Relaxed structures: Cmcm SrSn(010) on P63/mmc MoTe2(0001)

4 cells of SrSn(010) on 9 of MoTe2(0001), with [102] along [11-20]; the film is strained by +4.9% and +2.4% in the plane and −1.4% along its normal. The learned potential PET-MAD placed the film on the substrate, for up to three pairs of terminations. DFT then relaxed up to 6 Å on each side of the interface, with the rest of the substrate held and the rest of the film rigid, and the same atoms of each slab alone.

The interface (36 Mo, 16 Sn, 16 Sr and 72 Te atoms), relaxed in r2SCAN+rVV10:
140
Lattice="10.6375 0 0 -5.3187 9.2123 0 0 0 50.4" pbc="T T F"
Te 1.768 1.024 6.71
Te 5.314 1.024 6.71
Te 8.86 1.024 6.71
Te -0.005 4.094 6.71
Te 3.541 4.094 6.71
Te 7.087 4.094 6.71
Te -1.778 7.165 6.71
Te 1.768 7.165 6.71
Te 5.314 7.165 6.71
Mo -0.007 2.048 8.5
Mo 3.539 2.048 8.5
Mo 7.085 2.048 8.5
Mo -1.78 5.119 8.5
Mo 1.766 5.119 8.5
Mo 5.312 5.119 8.5
Mo -3.553 8.19 8.5
Mo -0.007 8.19 8.5
Mo 3.539 8.19 8.5
Te 1.767 1.024 10.294
Te 5.313 1.024 10.294
Te 8.859 1.024 10.294
Te -0.006 4.094 10.294
Te 3.54 4.094 10.294
Te 7.086 4.094 10.294
Te -1.779 7.165 10.294
Te 1.767 7.165 10.294
Te 5.313 7.165 10.294
Te 0 2.047 13.772
Te 3.546 2.047 13.772
Te 7.092 2.047 13.772
Te -1.773 5.118 13.772
Te 1.773 5.118 13.772
Te 5.319 5.118 13.772
Te -3.546 8.189 13.772
Te 0 8.189 13.772
Te 3.546 8.189 13.772
Mo 1.773 1.024 15.567
Mo 5.319 1.024 15.567
Mo 8.865 1.024 15.567
Mo 0 4.094 15.567
Mo 3.546 4.094 15.567
Mo 7.092 4.094 15.567
Mo -1.773 7.165 15.567
Mo 1.773 7.165 15.567
Mo 5.319 7.165 15.567
Te 0 2.047 17.362
Te 3.546 2.047 17.362
Te 7.092 2.047 17.362
Te -1.773 5.118 17.362
Te 1.773 5.118 17.362
Te 5.319 5.118 17.362
Te -3.546 8.189 17.362
Te 0 8.189 17.362
Te 3.546 8.189 17.362
Te 1.773 1.024 20.891
Te 5.319 1.024 20.891
Te 8.865 1.024 20.891
Te 0 4.094 20.891
Te 3.546 4.094 20.891
Te 7.092 4.094 20.891
Te -1.773 7.165 20.891
Te 1.773 7.165 20.891
Te 5.319 7.165 20.891
Mo 0 2.047 22.687
Mo 3.546 2.047 22.687
Mo 7.092 2.047 22.687
Mo -1.773 5.118 22.687
Mo 1.773 5.118 22.687
Mo 5.319 5.118 22.687
Mo -3.546 8.189 22.687
Mo 0 8.189 22.687
Mo 3.546 8.189 22.687
Te 1.773 1.024 24.482
Te 5.319 1.024 24.482
Te 8.865 1.024 24.482
Te 0 4.094 24.482
Te 3.546 4.094 24.482
Te 7.092 4.094 24.482
Te -1.773 7.165 24.482
Te 1.773 7.165 24.482
Te 5.319 7.165 24.482
Te -0.001 2.053 27.93
Te 0.023 8.182 27.933
Te 3.555 2.052 27.982
Te 7.095 2.061 27.968
Te -1.775 5.116 27.965
Te 1.791 5.112 27.965
Te 5.337 5.113 27.968
Te -3.542 8.187 27.984
Te 3.563 8.185 27.962
Mo 8.883 1.038 29.744
Mo 0 4.078 29.744
Mo 5.346 0.986 29.756
Mo 1.738 1.052 29.76
Mo 3.576 4.119 29.777
Mo 7.095 4.103 29.792
Mo 5.31 7.135 29.777
Mo -1.719 7.166 29.754
Mo 1.78 7.169 29.752
Te 3.556 2.03 31.512
Te 1.767 5.119 31.546
Te -3.522 8.196 31.505
Te 3.545 8.205 31.549
Te 7.095 2.031 31.553
Te -0.021 2.064 31.563
Te -1.746 5.133 31.557
Te 5.338 5.113 31.612
Te 0.035 8.172 31.566
Sr 8.048 0.593 34.568
Sr 0.039 5.172 34.574
Sr 4.056 2.942 34.669
Sr -3.974 7.449 34.701
Sn 0.744 1.716 35.373
Sn 7.36 4.037 35.391
Sn 3.365 6.344 35.387
Sn -0.646 8.66 35.36
Sn -1.273 2.878 37.249
Sn 1.36 7.499 37.248
Sn 2.71 0.58 37.294
Sn 5.36 5.186 37.284
Sr 6.035 1.722 37.849
Sr 2.028 4.039 37.853
Sr -1.936 6.338 37.852
Sr 4.688 8.652 37.855
Sr 2.705 0.58 40.631
Sr -1.284 2.884 40.631
Sr 5.364 5.186 40.631
Sr 1.375 7.49 40.631
Sn 6.028 1.731 41.317
Sn 2.039 4.034 41.317
Sn -1.95 6.338 41.317
Sn 4.698 8.641 41.317
Sn 8.026 0.583 43.261
Sn 4.037 2.886 43.261
Sn 0.048 5.189 43.261
Sn -3.941 7.492 43.261
Sr 0.714 1.735 43.717
Sr 7.363 4.038 43.717
Sr 3.374 6.341 43.717
Sr -0.616 8.644 43.717

The strained slab of Cmcm SrSn(010) alone (16 Sn and 16 Sr atoms), relaxed in r2SCAN+rVV10:
32
Lattice="10.6375 0 0 -5.3187 9.2123 0 0 0 22.4" pbc="T T F"
Sr 8.022 0.579 6.714
Sr 4.034 2.882 6.714
Sr 0.044 5.185 6.714
Sr -3.945 7.489 6.714
Sn 0.709 1.731 7.209
Sn 7.358 4.035 7.21
Sn 3.368 6.338 7.21
Sn -0.62 8.641 7.21
Sn 2.702 0.576 9.134
Sn -1.286 2.879 9.133
Sn 5.362 5.182 9.133
Sn 1.373 7.485 9.134
Sr 6.027 1.73 9.832
Sr 2.038 4.032 9.832
Sr -1.95 6.336 9.832
Sr 4.698 8.639 9.832
Sr 2.709 0.578 12.552
Sr -1.28 2.881 12.552
Sr 5.368 5.184 12.552
Sr 1.379 7.487 12.552
Sn 6.032 1.729 13.238
Sn 2.042 4.032 13.238
Sn -1.947 6.335 13.238
Sn 4.702 8.638 13.238
Sn 8.03 0.58 15.182
Sn 4.041 2.884 15.182
Sn 0.052 5.187 15.182
Sn -3.937 7.49 15.182
Sr 0.718 1.732 15.638
Sr 7.366 4.035 15.638
Sr 3.377 6.338 15.638
Sr -0.612 8.641 15.638
